Relaxed structures: Pm-3m RuAl(100) on Fm-3m PbSe(100)

2 cells of RuAl(100) on 1 of PbSe(100), with [01-1] along [011]; the film is strained by +3.1% and +3.1% in the plane and −2.5% along its normal. The learned potential PET-MAD placed the film on the substrate, for up to three pairs of terminations. DFT then relaxed up to 6 Å on each side of the interface, with the rest of the substrate held and the rest of the film rigid, and the same atoms of each slab alone.

The interface (8 Al, 8 Pb, 8 Ru and 8 Se atoms), relaxed in r2SCAN+rVV10:
32
Lattice="4.3452 0 0 0 4.3452 0 0 0 48" pbc="T T F"
Pb 2.167 2.171 7.43
Se 4.343 4.338 7.41
Pb 4.342 0 10.307
Se 2.168 2.169 10.315
Se 0 0 13.517
Pb 2.173 2.173 13.517
Pb 0 0 16.589
Se 2.173 2.173 16.589
Se 0 0 19.662
Pb 2.173 2.173 19.662
Pb 0 0 22.734
Se 2.173 2.173 22.734
Se 0.005 0.013 25.664
Pb 2.146 2.199 25.674
Pb 2.211 0.1 28.62
Se 0.038 2.271 29.344
Ru 0.036 0.1 30.574
Ru 2.21 2.277 30.576
Al 2.21 0.104 32.093
Al 0.037 2.275 32.214
Ru 0.037 0.103 33.55
Ru 2.21 2.276 33.548
Al 2.21 0.104 34.993
Al 0.037 2.276 35.013
Ru 0.037 0.104 36.442
Ru 2.21 2.277 36.442
Al 2.21 0.103 37.843
Al 0.038 2.276 37.843
Ru 0.035 0.1 39.413
Ru 2.208 2.273 39.413
Al 2.208 0.103 40.595
Al 0.035 2.276 40.595

The strained slab of Pm-3m RuAl(100) alone (8 Al and 8 Ru atoms), relaxed in r2SCAN+rVV10:
16
Lattice="4.3452 0 0 0 4.3452 0 0 0 23.04" pbc="T T F"
Ru 3.989 0.107 6.623
Ru 2.61 2.28 6.623
Al 2.048 0.107 8.08
Al 0.206 2.279 8.08
Ru 4.322 0.107 9.424
Ru 2.277 2.279 9.424
Al 2.182 0.107 10.914
Al 0.071 2.279 10.914
Ru 0.04 0.107 12.319
Ru 2.213 2.279 12.319
Al 2.214 0.106 13.72
Al 0.041 2.279 13.72
Ru 0.038 0.103 15.29
Ru 2.211 2.275 15.29
Al 2.211 0.106 16.471
Al 0.039 2.278 16.471
